Relaxed structures from a DFT study of a free-standing (100) film of 2 cation layers cut from polar orthorhombic (Pca21) HfO2; polar axis c, with 2 × (O replaced by 2 F) on each face per 25 Å² cell

They can include metastable forms, forms that only their symmetry keeps from distorting, and reference structures, such as a clean host or a free molecule. Many lattices were held, and may come from another functional. Learned potentials proposed many of the starting structures, and made any amorphous part.

A film (8 F, 4 Hf and 4 O atoms), relaxed in r2SCAN+rVV10:
16
Lattice="5.0147 0 0 0 5.0381 0 0 0 20.4" pbc="T T F"
F 0.402 3.385 6.997
F 2.661 2.424 7.736
F 2.919 4.944 7.789
F 0.415 0.641 8.326
Hf 1.347 3.767 8.596
Hf 3.633 1.282 9.144
O 4.658 3.113 9.56
O 2.272 0.009 10.181
O 2.272 2.528 10.216
O 4.658 0.595 10.837
Hf 3.633 3.802 11.252
Hf 1.347 1.25 11.8
F 0.416 3.164 12.07
F 2.92 2.426 12.607
F 2.661 4.945 12.661
F 0.405 0.878 13.403
